Relaxed structures from a DFT study of the etch step (*Ge)(*GeF)(*Si)SiF + H(g) → (*Ge)(*Si)SiHF + *GeF• (H• breaking the Si-Ge dimer bond, from the Si side) on Si0.5Ge0.5(100)-(2×1), with one F on each dimer atom

They can include metastable forms and reference structures, such as a clean host or a free molecule. Learned potentials proposed many of the starting structures, and made any amorphous part.

A slab (F8Ge28H17Si28, net moment 1 μB), relaxed in r2SCAN+rVV10 with the first 32 atoms held:
81
Lattice="11.0667 0 0 0 11.0667 0 0 0 25" pbc="T T F"
H 3.598 0.842 6.015
H 9.121 0.841 6.005
H 4.704 1.916 6.021
H 10.257 1.954 6.036
H 0.807 3.582 6.037
H 6.372 3.599 6.016
H 1.93 4.685 6.029
H 7.483 4.721 6.046
H 9.133 6.326 6.044
H 3.584 6.371 6
H 4.724 7.489 6.036
H 10.237 7.505 6.044
H 0.831 9.102 6.049
H 6.342 9.119 6.042
H 1.928 10.234 6.016
H 7.467 10.225 6.018
Ge 2.767 0 6.959
Ge 8.3 0 6.959
Si 0 2.767 6.959
Ge 5.533 2.767 6.959
Ge 2.767 5.533 6.959
Si 8.3 5.533 6.959
Si 0 8.3 6.959
Si 5.533 8.3 6.959
Si 1.383 1.383 8.343
Ge 6.917 1.383 8.343
Si 4.15 4.15 8.343
Ge 9.683 4.15 8.343
Si 1.383 6.917 8.343
Si 6.917 6.917 8.343
Ge 4.15 9.683 8.343
Ge 9.683 9.683 8.343
Si 2.74 2.798 9.671
Si 0.037 5.519 9.707
Ge 5.533 5.532 9.72
Ge 2.745 8.286 9.739
Si 8.27 8.286 9.685
Si 5.543 11.064 9.716
Ge 0 0.043 9.765
Ge 8.333 2.739 9.786
Ge 4.136 1.407 11.029
Ge 9.649 6.885 11.033
Si 1.367 4.118 11.094
Si 6.934 4.159 11.062
Si 1.394 9.702 11.075
Ge 6.92 9.671 11.119
Si 9.713 1.399 11.225
Ge 4.154 6.923 11.2
Si 2.768 0.002 12.382
Ge 5.562 2.819 12.438
Si 8.238 5.515 12.416
Ge 11.049 8.322 12.402
Si 0.051 2.769 12.547
Ge 2.71 5.479 12.562
Si 5.546 8.333 12.572
Ge 8.34 11.038 12.604
Si 1.423 1.298 13.833
Ge 9.674 4.224 13.848
Si 6.937 6.891 13.824
Si 4.118 9.759 13.814
Ge 6.837 1.379 13.934
Ge 1.311 6.944 13.927
Si 9.777 9.65 13.935
Ge 4.187 4.137 13.955
Ge 2.266 8.877 15.047
Si 5.004 0.427 15.114
Ge 3.266 2.179 15.1
Si 10.544 6.035 15.131
Ge 8.802 7.78 15.072
Si 0.507 10.608 15.11
Si 5.556 5.617 15.234
Ge 8.419 2.677 15.325
F 9.699 1.417 15.401
H 4.716 6.495 16.087
F 6.497 4.719 16.186
F 5.378 0.007 16.607
F 10.871 5.61 16.634
F 2.793 2.568 16.735
F 8.284 8.166 16.696
F 2.76 8.474 16.676
F 0.307 10.883 16.664
